Relaxed structures from a DFT study of these cases:
- tricarbonyl(1,3-cyclohexadiene)ruthenium adsorbed on a full inhibitor layer of butanethiol (bound by BuSH → C4H9S* + ½ H2; 5.7 per nm²) on bare Ru(0001)
- the reaction Ru(chd)(CO)3 → Ru(chd)(CO)2* + CO* (Ru(chd)(CO)3 = tricarbonyl(1,3-cyclohexadiene)ruthenium) at a full inhibitor layer of butanethiol (bound by BuSH → C4H9S* + ½ H2; 5.7 per nm²) on bare Ru(0001)
- the reaction Ru(chd)(CO)3 → C9H7O3Ru* + H* (by C-H scission; Ru(chd)(CO)3 = tricarbonyl(1,3-cyclohexadiene)ruthenium) at a full inhibitor layer of butanethiol (bound by BuSH → C4H9S* + ½ H2; 5.7 per nm²) on bare Ru(0001)
- the reaction [C4H9S]* + Ru(chd)(CO)3 → [C4H9S]Ru(chd)(CO)2* + CO (Ru(chd)(CO)3 = tricarbonyl(1,3-cyclohexadiene)ruthenium) at a full inhibitor layer of butanethiol (bound by BuSH → C4H9S* + ½ H2; 5.7 per nm²) on bare Ru(0001)
- tricarbonyl(1,3-cyclohexadiene)ruthenium adsorbed on a full inhibitor layer of butanethiol (bound by BuSH → C4H9S* + ½ H2; 5.7 per nm²), less one molecule per cell, on bare Ru(0001)
- the reaction Ru(chd)(CO)3 → C9H7O3Ru* + H* (by C-H scission; Ru(chd)(CO)3 = tricarbonyl(1,3-cyclohexadiene)ruthenium) at a full inhibitor layer of butanethiol (bound by BuSH → C4H9S* + ½ H2; 5.7 per nm²), less one molecule per cell, on bare Ru(0001)
- the reaction Ru(chd)(CO)3 → Ru(chd)(CO)2* + CO* (Ru(chd)(CO)3 = tricarbonyl(1,3-cyclohexadiene)ruthenium) at a full inhibitor layer of butanethiol (bound by BuSH → C4H9S* + ½ H2; 5.7 per nm²), less one molecule per cell, on bare Ru(0001)
- the reaction [C4H9S]* + Ru(chd)(CO)3 → [C4H9S]Ru(chd)(CO)2* + CO (Ru(chd)(CO)3 = tricarbonyl(1,3-cyclohexadiene)ruthenium) at a full inhibitor layer of butanethiol (bound by BuSH → C4H9S* + ½ H2; 5.7 per nm²), less one molecule per cell, on bare Ru(0001)

They can include metastable forms and reference structures, such as a clean host or a free molecule. Learned potentials proposed many of the starting structures, and made any amorphous part.

A slab (C41H80O3Ru101S8), relaxed in r2SCAN+rVV10 with the first 50 atoms held:
233
Lattice="13.485 0 0 -6.7425 11.6784 0 0 0 32.5" pbc="T T F"
Ru 0 1.557 6
Ru 2.697 1.557 6
Ru 5.394 1.557 6
Ru 8.091 1.557 6
Ru 10.788 1.557 6
Ru -1.349 3.893 6
Ru 1.348 3.893 6
Ru 4.045 3.893 6
Ru 6.742 3.893 6
Ru 9.439 3.893 6
Ru -2.697 6.229 6
Ru 0 6.229 6
Ru 2.697 6.229 6
Ru 5.394 6.229 6
Ru 8.091 6.229 6
Ru -4.046 8.564 6
Ru -1.349 8.564 6
Ru 1.348 8.564 6
Ru 4.045 8.564 6
Ru 6.742 8.564 6
Ru -5.394 10.9 6
Ru -2.697 10.9 6
Ru 0 10.9 6
Ru 2.697 10.9 6
Ru 5.394 10.9 6
Ru 1.348 0.779 8.126
Ru 4.045 0.779 8.126
Ru 6.742 0.779 8.126
Ru 9.439 0.779 8.126
Ru 12.136 0.779 8.126
Ru 0 3.114 8.126
Ru 2.697 3.114 8.126
Ru 5.394 3.114 8.126
Ru 8.091 3.114 8.126
Ru 10.788 3.114 8.126
Ru -1.349 5.45 8.126
Ru 1.348 5.45 8.126
Ru 4.045 5.45 8.126
Ru 6.742 5.45 8.126
Ru 9.439 5.45 8.126
Ru -2.697 7.786 8.126
Ru 0 7.786 8.126
Ru 2.697 7.786 8.126
Ru 5.394 7.786 8.126
Ru 8.091 7.786 8.126
Ru -4.046 10.121 8.126
Ru -1.349 10.121 8.126
Ru 1.348 10.121 8.126
Ru 4.045 10.121 8.126
Ru 6.742 10.121 8.126
Ru 0.012 1.549 10.25
Ru 5.386 1.555 10.243
Ru 8.087 1.553 10.245
Ru 10.789 1.557 10.229
Ru 6.737 3.898 10.245
Ru -2.697 6.238 10.228
Ru -0.008 6.225 10.238
Ru 5.402 6.236 10.238
Ru 8.094 6.23 10.246
Ru -4.044 8.571 10.232
Ru 4.051 8.562 10.232
Ru 2.701 10.905 10.24
Ru 2.686 1.56 10.265
Ru -1.358 3.89 10.254
Ru 1.355 3.887 10.252
Ru 4.041 3.889 10.252
Ru 9.444 3.893 10.255
Ru 2.697 6.234 10.266
Ru -1.352 8.556 10.253
Ru 1.355 8.558 10.259
Ru 6.741 8.567 10.254
Ru -5.387 10.909 10.26
Ru -2.705 10.902 10.256
Ru 0.004 10.907 10.253
Ru 5.397 10.903 10.256
Ru 12.186 0.749 12.342
Ru 1.345 0.774 12.312
Ru 4.024 0.77 12.332
Ru 6.777 0.779 12.323
Ru 9.42 0.752 12.314
Ru 0.009 3.133 12.327
Ru 5.402 3.104 12.312
Ru 10.789 3.105 12.317
Ru 8.081 3.16 12.307
Ru -1.343 5.444 12.313
Ru 4.05 5.421 12.308
Ru 9.423 5.425 12.317
Ru 1.339 5.473 12.293
Ru 6.743 5.466 12.272
Ru -2.691 7.756 12.316
Ru 0.007 7.798 12.328
Ru 2.701 7.771 12.335
Ru 5.429 7.769 12.332
Ru 8.063 7.777 12.314
Ru -1.346 10.119 12.312
Ru 1.333 10.123 12.321
Ru 4.053 10.117 12.312
Ru -4.055 10.161 12.347
Ru 6.751 10.163 12.291
Ru 2.685 3.144 12.36
S 5.38 1.532 14.043
S 10.772 1.481 13.996
S -4.056 8.542 13.991
S 4.104 8.579 14.024
S -0.208 4.592 14.144
S 0.038 9.311 14.079
S 3.558 4.332 14.299
S 8.585 4.403 14.267
H 7.092 6.269 14.819
H 6.305 4.695 15.067
H 1.98 6.048 15.087
C 7.233 5.255 15.215
H -2.165 3.818 15.259
H 5.784 10.462 15.288
C 2.783 5.461 15.537
C -1.225 4.223 15.635
H -3.462 10.786 15.643
H 3.647 1.646 15.65
C 10.767 1.075 15.787
C 4.71 1.416 15.762
H 3.606 6.139 15.78
C -4.006 8.741 15.824
C 4.381 8.936 15.816
H -5.175 10.533 15.79
H 3.901 11.669 15.807
H -2.062 6.167 15.924
H 1.296 8.358 15.863
H 6.522 8.981 15.855
C 0.451 9.052 15.863
H 4.814 0.36 16.017
C 5.69 9.67 16.043
H 11.77 1.318 16.148
H -3.026 8.366 16.125
H 3.52 9.538 16.116
H 8.702 1.441 16.247
H -0.683 3.446 16.18
H 8.705 8.088 16.24
C -4.21 10.198 16.182
H 1.671 10.791 16.154
H 4.334 7.981 16.345
H -0.419 8.547 16.297
H -0.039 11.082 16.312
H 9.72 2.852 16.388
H 5.202 3.353 16.516
C -1.462 5.446 16.495
C 9.688 1.778 16.586
H 1.399 4.174 16.553
C 0.749 10.365 16.566
C 7.633 5.294 16.678
H -0.509 5.937 16.726
H 6.445 2.146 16.82
C 5.362 2.308 16.799
C 2.323 4.717 16.774
H 8.597 5.809 16.776
H 7.791 4.272 17.039
H 3.063 3.958 17.051
H 6.399 6.986 17.14
C 5.793 10.282 17.443
H 10.364 4.578 17.546
H 5.644 5.446 17.476
C 6.594 5.989 17.547
H 6.679 10.921 17.472
H 1.45 6.482 17.634
H 4.942 10.953 17.602
C -4.122 10.46 17.682
H -1.969 10.646 17.73
O 0.404 1.839 17.786
C -2.172 5.063 17.791
C 2.114 5.669 17.947
H -4.362 11.515 17.86
C 9.876 1.512 18.077
H 3.661 1.953 18.068
C 0.843 10.23 18.089
C 4.751 2.031 18.178
H 3.074 6.142 18.198
H -3.087 6.973 18.214
H 2.104 8.458 18.184
H -4.896 9.876 18.192
H 9.843 0.434 18.262
H -1.575 4.309 18.319
H -2.547 9.07 18.259
H 2.989 9.973 18.31
C -2.762 10.139 18.284
H 10.881 1.838 18.37
H 5.09 1.051 18.529
H 6.763 8.67 18.517
H -0.063 9.74 18.458
H 0.842 11.235 18.526
H 5.005 8.592 18.573
C 5.858 9.276 18.581
C 2.062 9.469 18.591
H 7.832 1.905 18.669
C -2.426 6.252 18.703
C 0.207 1.694 18.907
H 8.908 3.29 18.857
H 4.67 4.064 18.934
H 0.541 4.583 18.946
H -1.491 6.767 18.948
C 8.843 2.203 18.954
C 7.038 6.092 18.999
H 7.931 6.718 19.089
C 5.075 3.091 19.221
C 1.53 4.985 19.172
H 6.152 3.206 19.347
H -2.695 10.46 19.327
H 7.294 5.109 19.4
H 2.158 4.148 19.495
H 5.865 9.781 19.548
H -2.895 5.95 19.641
H 6.263 6.522 19.637
H 2.055 9.39 19.68
H 8.981 1.951 20.008
H 1.424 5.673 20.014
H -5.29 10.755 20.076
H 4.656 2.833 20.198
H 2.812 1.139 20.479
C 11.8 0.469 20.803
Ru -0.047 1.448 20.789
O 4.102 11.519 20.869
C -0.79 3.191 21.043
C -5.491 11.323 20.977
C 2.029 0.832 21.164
O -1.245 4.222 21.259
H 6.774 9.821 21.883
C 1.598 1.671 22.22
C -5.913 10.506 22.179
H 2.045 2.643 22.387
H -5.072 9.876 22.492
C 0.448 1.193 22.936
C -6.372 11.411 23.331
H 0.004 1.887 23.643
H 6.089 11.173 23.624
H -5.751 11.247 24.22

A slab (C32H72Ru100S8), relaxed in r2SCAN+rVV10 with the first 50 atoms held:
212
Lattice="13.485 0 0 -6.7425 11.6784 0 0 0 27.5" pbc="T T F"
Ru 0 1.557 6
Ru 2.697 1.557 6
Ru 5.394 1.557 6
Ru 8.091 1.557 6
Ru 10.788 1.557 6
Ru -1.349 3.893 6
Ru 1.348 3.893 6
Ru 4.045 3.893 6
Ru 6.742 3.893 6
Ru 9.439 3.893 6
Ru -2.697 6.229 6
Ru 0 6.229 6
Ru 2.697 6.229 6
Ru 5.394 6.229 6
Ru 8.091 6.229 6
Ru -4.046 8.564 6
Ru -1.349 8.564 6
Ru 1.348 8.564 6
Ru 4.045 8.564 6
Ru 6.742 8.564 6
Ru -5.394 10.9 6
Ru -2.697 10.9 6
Ru 0 10.9 6
Ru 2.697 10.9 6
Ru 5.394 10.9 6
Ru 1.348 0.779 8.126
Ru 4.045 0.779 8.126
Ru 6.742 0.779 8.126
Ru 9.439 0.779 8.126
Ru 12.136 0.779 8.126
Ru 0 3.114 8.126
Ru 2.697 3.114 8.126
Ru 5.394 3.114 8.126
Ru 8.091 3.114 8.126
Ru 10.788 3.114 8.126
Ru -1.349 5.45 8.126
Ru 1.348 5.45 8.126
Ru 4.045 5.45 8.126
Ru 6.742 5.45 8.126
Ru 9.439 5.45 8.126
Ru -2.697 7.786 8.126
Ru 0 7.786 8.126
Ru 2.697 7.786 8.126
Ru 5.394 7.786 8.126
Ru 8.091 7.786 8.126
Ru -4.046 10.121 8.126
Ru -1.349 10.121 8.126
Ru 1.348 10.121 8.126
Ru 4.045 10.121 8.126
Ru 6.742 10.121 8.126
Ru 2.685 1.558 10.237
Ru 5.407 1.562 10.245
Ru 10.784 1.559 10.233
Ru -1.349 3.893 10.24
Ru -0.002 6.226 10.232
Ru 2.696 6.234 10.244
Ru 5.397 6.235 10.234
Ru 8.083 6.227 10.239
Ru -4.043 8.566 10.23
Ru -1.346 8.557 10.246
Ru 4.055 8.572 10.234
Ru 6.736 8.566 10.237
Ru -2.705 10.896 10.247
Ru 2.707 10.892 10.241
Ru 5.396 10.906 10.242
Ru 0.006 1.556 10.261
Ru 8.097 1.56 10.257
Ru 1.346 3.893 10.255
Ru 4.055 3.888 10.252
Ru 6.754 3.89 10.254
Ru 9.429 3.874 10.276
Ru -2.687 6.226 10.269
Ru 1.351 8.552 10.259
Ru -5.39 10.904 10.26
Ru 0.005 10.917 10.26
Ru 12.164 0.737 12.288
Ru 1.333 0.771 12.297
Ru 4.011 0.771 12.286
Ru 6.721 0.789 12.333
Ru 9.453 0.777 12.314
Ru 0.015 3.082 12.34
Ru 2.663 3.109 12.318
Ru 5.393 3.113 12.325
Ru 10.847 3.112 12.316
Ru 4.049 5.445 12.304
Ru -1.324 5.488 12.337
Ru 1.399 5.466 12.301
Ru 6.761 5.453 12.295
Ru 9.44 5.467 12.304
Ru -2.696 7.77 12.322
Ru -0.003 7.81 12.319
Ru 2.707 7.79 12.323
Ru 5.439 7.775 12.323
Ru 8.093 7.805 12.293
Ru -1.332 10.1 12.306
Ru 1.361 10.114 12.307
Ru -4.06 10.159 12.337
Ru 4.07 10.153 12.323
Ru 6.745 10.169 12.285
Ru 8.139 3.088 12.622
S 5.24 1.521 14.046
S -4.066 8.495 14.046
S 4.076 8.611 14.032
S -1.318 3.937 14.061
S 2.733 4.745 14.087
S -0.061 9.336 14.119
S 7.895 4.825 14.159
S 9.195 1.799 14.344
H 2.749 0.292 15.157
H 7.619 0.175 15.286
H 2.683 2.023 15.371
H 6.156 3.902 15.515
H -1.463 8.016 15.521
C 8.074 1.101 15.643
H 2.47 6.565 15.58
H 0.222 7.48 15.611
C -0.431 8.353 15.649
H 10.478 3.958 15.714
C 6.856 4.723 15.694
H 1.122 5.414 15.706
C 2.21 5.506 15.682
H 6.285 5.656 15.695
H 8.031 7.453 15.686
C -4.424 7.815 15.733
C 4.001 9.318 15.744
H 4.443 10.313 15.664
C 3.096 1.106 15.805
C 4.608 1.163 15.759
H 7.283 1.841 15.782
C -1.957 3.655 15.766
H -3.756 6.954 15.831
H 11.556 2.569 15.886
H 2.929 9.427 15.937
H 5.067 0.206 16.025
H 5.011 1.941 16.415
H 0.631 0.13 16.583
H 5.767 8.45 16.603
H -1.24 5.446 16.728
H 4.337 7.438 16.745
H -4.929 9.661 16.691
H 9.517 0.039 16.842
H 3.948 4.903 16.797
C 4.688 8.476 16.8
C -4.238 8.824 16.842
H -3.227 9.248 16.801
C 8.861 0.913 16.93
H 0.642 1.865 16.855
H 8.228 3.615 16.928
H 2.591 3.794 16.912
H -0.175 4.053 16.908
C -1.226 4.36 16.888
C 2.856 4.856 16.888
C -0.224 9.159 16.913
H -0.86 10.052 16.892
C 7.674 4.559 16.957
H 8.426 5.354 17.01
H 0.811 9.521 16.951
H 9.526 1.773 17.083
C 1.031 0.914 17.234
C 2.556 0.915 17.219
H -3.805 11.654 17.636
H 2.936 1.712 17.872
H 0.525 11.613 18.006
H 0.089 7.433 18.149
H -1.567 8.002 18.127
H 0.633 0.762 18.242
C 7.96 0.768 18.153
H 7.335 1.666 18.241
H 6.061 3.806 18.17
C -1.889 4.016 18.224
H 10.545 4.323 18.186
C 6.801 4.616 18.206
H 1.312 5.523 18.218
C 2.406 5.521 18.185
H 6.227 5.551 18.196
H 2.71 6.574 18.18
H 8.014 7.709 18.2
C -4.484 8.185 18.206
C -0.525 8.34 18.163
C 4.418 9.042 18.194
H 4.762 10.083 18.229
H 11.59 2.926 18.34
H -3.763 7.372 18.359
H 3.333 9.078 18.353
H 6.16 8.237 19.206
H -5.124 9.986 19.224
H -1.187 5.741 19.339
H 4.732 7.205 19.305
C 5.073 8.244 19.312
C 8.755 0.564 19.435
C -1.209 4.652 19.428
C 2.95 4.823 19.424
H 4.042 4.801 19.416
C -4.393 9.183 19.35
H -3.403 9.643 19.388
H 2.613 11.331 19.38
H 8.181 3.59 19.529
H 2.602 3.787 19.468
H -0.177 4.305 19.526
C 7.614 4.524 19.49
C -0.272 9.111 19.451
H 0.777 9.409 19.528
H -0.873 10.024 19.489
H 9.445 1.397 19.602
H 8.33 5.348 19.555
H 8.105 0.486 20.309
H 2.631 5.323 20.34
H -0.516 8.513 20.331
H -4.578 8.709 20.316
H 4.838 8.664 20.292
H -1.732 4.403 20.354
H 6.977 4.565 20.376

A slab (C41H80O3Ru101S8), relaxed in r2SCAN+rVV10 with the first 50 atoms held:
233
Lattice="13.485 0 0 -6.7425 11.6784 0 0 0 32.5" pbc="T T F"
Ru 0 1.557 6
Ru 2.697 1.557 6
Ru 5.394 1.557 6
Ru 8.091 1.557 6
Ru 10.788 1.557 6
Ru -1.349 3.893 6
Ru 1.348 3.893 6
Ru 4.045 3.893 6
Ru 6.742 3.893 6
Ru 9.439 3.893 6
Ru -2.697 6.229 6
Ru 0 6.229 6
Ru 2.697 6.229 6
Ru 5.394 6.229 6
Ru 8.091 6.229 6
Ru -4.046 8.564 6
Ru -1.349 8.564 6
Ru 1.348 8.564 6
Ru 4.045 8.564 6
Ru 6.742 8.564 6
Ru -5.394 10.9 6
Ru -2.697 10.9 6
Ru 0 10.9 6
Ru 2.697 10.9 6
Ru 5.394 10.9 6
Ru 1.348 0.779 8.126
Ru 4.045 0.779 8.126
Ru 6.742 0.779 8.126
Ru 9.439 0.779 8.126
Ru 12.136 0.779 8.126
Ru 0 3.114 8.126
Ru 2.697 3.114 8.126
Ru 5.394 3.114 8.126
Ru 8.091 3.114 8.126
Ru 10.788 3.114 8.126
Ru -1.349 5.45 8.126
Ru 1.348 5.45 8.126
Ru 4.045 5.45 8.126
Ru 6.742 5.45 8.126
Ru 9.439 5.45 8.126
Ru -2.697 7.786 8.126
Ru 0 7.786 8.126
Ru 2.697 7.786 8.126
Ru 5.394 7.786 8.126
Ru 8.091 7.786 8.126
Ru -4.046 10.121 8.126
Ru -1.349 10.121 8.126
Ru 1.348 10.121 8.126
Ru 4.045 10.121 8.126
Ru 6.742 10.121 8.126
Ru 2.682 1.551 10.233
Ru 5.407 1.561 10.246
Ru -1.357 3.894 10.247
Ru 1.344 3.886 10.247
Ru 6.75 3.883 10.245
Ru -2.684 6.218 10.238
Ru 0.003 6.23 10.212
Ru 2.688 6.223 10.221
Ru 5.393 6.232 10.219
Ru 8.091 6.23 10.228
Ru -4.043 8.568 10.227
Ru -1.327 8.563 10.216
Ru 1.35 8.567 10.239
Ru 4.056 8.579 10.226
Ru 6.749 8.576 10.236
Ru -2.707 10.9 10.241
Ru -0.006 1.541 10.261
Ru 10.779 1.542 10.259
Ru 8.111 1.559 10.269
Ru 4.055 3.882 10.251
Ru 9.428 3.872 10.272
Ru -5.382 10.898 10.254
Ru 0.028 10.924 10.259
Ru 2.716 10.894 10.263
Ru 5.386 10.92 10.258
Ru 12.202 0.745 12.349
Ru 4.05 0.788 12.264
Ru 6.693 0.808 12.338
Ru -0.007 3.101 12.306
Ru 2.686 3.147 12.293
Ru 5.395 3.112 12.317
Ru 10.852 3.134 12.336
Ru -1.32 5.48 12.3
Ru 1.387 5.458 12.29
Ru 4.057 5.452 12.289
Ru 6.755 5.457 12.259
Ru 9.449 5.471 12.276
Ru 5.435 7.746 12.266
Ru -2.663 7.763 12.262
Ru 0.003 7.791 12.296
Ru 2.707 7.756 12.268
Ru 8.137 7.789 12.286
Ru -4.015 10.121 12.317
Ru -1.332 10.117 12.288
Ru 1.318 10.091 12.399
Ru 6.753 10.138 12.426
Ru 1.334 0.803 12.51
Ru 9.449 0.834 12.465
Ru 4.093 10.081 12.463
Ru 8.102 3.16 12.621
C 2.732 10.93 13.757
S 4.04 8.262 14.02
S -3.88 8.408 14.041
S 5.261 1.381 14.119
S -1.409 4.124 14.134
S 2.665 4.703 14.075
S -0.084 9.233 14.09
S 7.714 4.877 14.21
C 6.884 9.599 14.336
C 1.679 1.21 14.403
S 9.159 2.086 14.361
Ru -6.65 11.609 14.698
O 6.859 8.639 15.04
O 2.665 10.826 14.963
O 2.334 1.868 15.145
H 11.266 1.373 15.338
H 10.195 4.965 15.325
H -2.936 11.585 15.331
H 7.642 0.517 15.436
H 6 3.709 15.473
H 5.813 5.465 15.502
C 4.767 0.351 15.593
C 6.531 4.652 15.628
H -1.232 11.236 15.602
C 8.088 1.461 15.738
C -2.399 4.432 15.665
H 8.521 7.143 15.711
C -4.022 7.688 15.735
H 7.304 2.211 15.839
H 1.2 3.924 15.751
C 1.905 4.754 15.762
H 1.337 5.687 15.8
H -3.198 6.983 15.82
H 2.897 7.131 15.75
H 0.485 7.667 15.797
C 3.507 8.034 15.774
C -0.11 8.581 15.834
C 12.127 1.018 15.895
H 2.864 8.901 15.922
H 10.759 3.436 15.961
H -1.16 8.302 15.965
H -0.402 2.886 16.115
H 4.54 10.674 16.066
C 5.376 11.327 16.279
H -4.549 9.619 16.459
H -1.553 6.193 16.599
H 5.318 8.774 16.616
H 5.184 7.051 16.713
H -0.027 10.545 16.694
C 6.631 10.856 16.747
C 0.907 0.14 16.817
H 3.875 1.844 16.81
C -0.665 2.043 16.754
H 3.452 3.699 16.8
C -1.729 5.137 16.83
H 3.64 5.438 16.836
C 4.611 7.979 16.808
C -4.012 8.742 16.822
H 9.599 0.493 16.901
C 4.695 1.131 16.887
C 2.899 4.636 16.9
C 7.273 4.733 16.946
C 0.345 9.546 16.916
H 1.433 9.639 16.909
H 6.823 9.805 16.895
H -4.815 11.477 16.942
C 8.91 1.332 17.01
H 5.613 1.704 17.04
H 8.059 3.97 16.98
H 7.787 5.698 17.007
H -2.986 9.069 17.019
H 9.533 2.226 17.141
H -0.75 4.706 17.051
H 1.44 2.15 17.263
C 0.593 1.483 17.405
H -1.367 2.425 17.508
H 9.847 5.366 17.784
H 7.772 7.993 17.881
H -3.073 11.186 17.861
C -2.644 4.996 18.049
C 4.462 0.223 18.092
H 7.411 0.284 18.145
H 5.836 3.633 18.119
H 5.583 5.357 18.11
C -4.666 8.23 18.103
C 6.363 4.592 18.159
H 0.144 7.007 18.155
C 4.067 8.129 18.223
C 8.074 1.144 18.27
H 1.453 3.89 18.312
H 10.708 3.928 18.258
C 2.186 4.7 18.252
H 1.609 5.626 18.298
H 3.455 9.039 18.269
H -1.23 9.091 18.317
C -0.135 9.144 18.312
H -1.386 11.308 18.278
H 7.421 2.011 18.416
H -4.2 7.286 18.398
H 3.396 7.296 18.447
H 0.459 1.362 18.489
C 0.441 7.831 18.804
H 1.528 7.875 18.823
H 0.135 9.94 19.014
H -5.059 10.164 19.016
H 5.805 9.079 19.101
H 3.167 1.55 19.211
H -2.074 6.775 19.151
C -2.154 5.697 19.304
H 5.803 7.322 19.251
C 5.166 8.209 19.274
C -4.588 9.21 19.266
H 9.575 0.053 19.389
C 4.095 0.99 19.352
H 3.746 3.741 19.419
C 8.947 0.941 19.501
C 3.117 4.629 19.456
C 7.126 4.721 19.47
H 3.779 5.496 19.505
H 7.631 5.689 19.533
H -3.549 9.416 19.536
H 4.879 1.703 19.621
H 7.895 3.947 19.557
H -1.168 5.332 19.602
H 9.614 1.794 19.653
H 0.097 7.593 19.811
H -2.841 5.53 20.137
H 3.953 0.318 20.202
H 8.395 8.812 20.151
H 6.462 4.633 20.333
H 4.751 8.294 20.28
H 8.349 0.819 20.406
H 2.546 4.597 20.386

A slab (C32H72Ru100S8), relaxed in r2SCAN+rVV10 with the first 50 atoms held:
212
Lattice="13.485 0 0 -6.7425 11.6784 0 0 0 27.5" pbc="T T F"
Ru 0 1.557 6
Ru 2.697 1.557 6
Ru 5.394 1.557 6
Ru 8.091 1.557 6
Ru 10.788 1.557 6
Ru -1.349 3.893 6
Ru 1.348 3.893 6
Ru 4.045 3.893 6
Ru 6.742 3.893 6
Ru 9.439 3.893 6
Ru -2.697 6.229 6
Ru 0 6.229 6
Ru 2.697 6.229 6
Ru 5.394 6.229 6
Ru 8.091 6.229 6
Ru -4.046 8.564 6
Ru -1.349 8.564 6
Ru 1.348 8.564 6
Ru 4.045 8.564 6
Ru 6.742 8.564 6
Ru -5.394 10.9 6
Ru -2.697 10.9 6
Ru 0 10.9 6
Ru 2.697 10.9 6
Ru 5.394 10.9 6
Ru 1.348 0.779 8.126
Ru 4.045 0.779 8.126
Ru 6.742 0.779 8.126
Ru 9.439 0.779 8.126
Ru 12.136 0.779 8.126
Ru 0 3.114 8.126
Ru 2.697 3.114 8.126
Ru 5.394 3.114 8.126
Ru 8.091 3.114 8.126
Ru 10.788 3.114 8.126
Ru -1.349 5.45 8.126
Ru 1.348 5.45 8.126
Ru 4.045 5.45 8.126
Ru 6.742 5.45 8.126
Ru 9.439 5.45 8.126
Ru -2.697 7.786 8.126
Ru 0 7.786 8.126
Ru 2.697 7.786 8.126
Ru 5.394 7.786 8.126
Ru 8.091 7.786 8.126
Ru -4.046 10.121 8.126
Ru -1.349 10.121 8.126
Ru 1.348 10.121 8.126
Ru 4.045 10.121 8.126
Ru 6.742 10.121 8.126
Ru 8.096 1.549 10.239
Ru 5.391 1.556 10.246
Ru 10.79 1.556 10.23
Ru 6.731 3.898 10.25
Ru 9.45 3.891 10.248
Ru -2.697 6.238 10.234
Ru -0.003 6.223 10.235
Ru 5.397 6.235 10.236
Ru 8.086 6.236 10.246
Ru -4.046 8.57 10.234
Ru -1.35 8.553 10.249
Ru 4.053 8.566 10.238
Ru 6.743 8.563 10.245
Ru 0.008 10.904 10.247
Ru 2.702 10.909 10.242
Ru 0.013 1.551 10.251
Ru 2.681 1.563 10.256
Ru -1.355 3.886 10.254
Ru 1.359 3.89 10.261
Ru 4.041 3.889 10.259
Ru 2.697 6.233 10.275
Ru 1.359 8.559 10.262
Ru -5.388 10.911 10.258
Ru -2.702 10.901 10.255
Ru 5.397 10.903 10.25
Ru 1.347 0.777 12.309
Ru 4.03 0.77 12.314
Ru 6.78 0.768 12.314
Ru 9.422 0.753 12.324
Ru 12.178 0.753 12.332
Ru 0.001 3.127 12.334
Ru 5.397 3.092 12.326
Ru 10.791 3.106 12.326
Ru 8.089 3.162 12.28
Ru -1.33 5.444 12.297
Ru 4.046 5.427 12.314
Ru 9.462 5.417 12.309
Ru 1.333 5.484 12.311
Ru 6.741 5.453 12.32
Ru -2.685 7.761 12.315
Ru 0.01 7.804 12.321
Ru 2.705 7.77 12.334
Ru 5.419 7.783 12.32
Ru 8.073 7.802 12.315
Ru -1.349 10.122 12.297
Ru 1.332 10.114 12.319
Ru 4.058 10.111 12.314
Ru -4.054 10.169 12.344
Ru 6.75 10.163 12.284
Ru 2.686 3.134 12.368
S 10.796 1.477 14.024
S -4.049 8.56 13.994
S 5.403 1.423 14.056
S 8.099 4.678 14.081
S 4.196 8.623 14.083
S 0.091 9.275 14.11
S -0.196 4.62 14.157
S 3.622 4.273 14.289
H 13.134 0.325 15.369
H -2.042 3.776 15.426
H -2.047 5.54 15.39
H 3.116 6.282 15.496
H 1.676 8.139 15.467
H 5.693 9.856 15.454
H 3.652 1.197 15.641
C -1.419 4.663 15.563
H 1.756 5.152 15.573
H 6.447 7.505 15.603
H -2.023 11.454 15.616
C 4.695 0.868 15.675
H 7.189 3.153 15.65
H 8.962 3.152 15.687
C 8.075 3.79 15.693
C 2.84 5.237 15.658
C 0.797 8.735 15.726
C 4.995 9.052 15.705
C 11.156 1.019 15.784
H -0.423 2.012 15.777
C -4.196 8.5 15.824
H 10.722 0.025 15.912
C 12.647 1.035 16.05
H 8.705 7.602 16.04
H 1.815 10.588 16.041
H -4.785 9.38 16.092
H -2.293 7.594 16.197
H 0.049 8.084 16.188
H -2.261 9.346 16.231
C 5.72 7.878 16.334
H 4.201 9.453 16.34
H 10.611 1.724 16.421
H 5.019 7.055 16.517
C -2.857 8.475 16.528
C 1.149 9.919 16.602
H 6.485 1.151 16.838
H 7.167 5.386 16.796
H 8.927 5.391 16.844
H 0.245 10.501 16.819
C 5.419 1.403 16.892
H 5.35 2.496 16.898
C -0.731 4.695 16.911
C 8.047 4.737 16.876
H 0.012 3.89 16.97
C 3.355 4.713 16.987
H 4.452 4.756 16.997
H -0.172 5.633 17.012
H 1.511 0 17.069
H 3.093 3.65 17.086
C 12.989 0.703 17.497
H 1.428 1.697 17.521
H 7.005 9.174 17.483
C 6.412 8.266 17.644
C 1.008 0.709 17.734
H 2.697 8.885 17.677
H 5.833 11.399 17.755
H 11.183 3.639 17.923
H 7.131 7.483 17.908
C 1.81 9.485 17.907
H -2.441 5.382 18.027
C -3.03 8.446 18.044
C -1.719 4.557 18.064
H 3.043 6.552 18.054
C 4.814 0.844 18.178
H 3.737 1.041 18.18
H 12.505 1.424 18.168
H 7.127 3.335 18.215
C 8.009 3.981 18.201
H 1.716 5.421 18.189
C 2.808 5.489 18.18
H -1.823 11.43 18.175
H 8.876 3.313 18.262
H -3.65 7.584 18.318
H 2.9 11.327 18.263
H -3.59 9.334 18.36
H -1.123 7.508 18.466
H 1.139 8.818 18.457
H -1.094 9.267 18.563
H 4.769 9.307 18.626
H 1.261 0.447 18.763
C -1.7 8.383 18.779
C 5.463 8.486 18.816
C 2.195 10.67 18.782
H 4.87 7.589 19.013
H 1.313 11.266 19.032
C 5.44 1.424 19.439
C -1.033 4.524 19.423
C 7.985 4.906 19.41
H 8.875 5.541 19.437
H 7.112 5.564 19.382
H 6.521 1.267 19.455
H 5.265 2.501 19.499
H -0.328 3.69 19.482
C 3.364 4.985 19.504
H 4.456 5.055 19.522
H -0.469 5.443 19.601
H 3.102 3.935 19.662
H 6.013 8.728 19.728
H 2.659 10.35 19.717
H -1.834 8.325 19.861
H -1.754 4.413 20.235
H 5.022 0.968 20.339
H 7.948 4.343 20.344
H 2.979 5.557 20.352
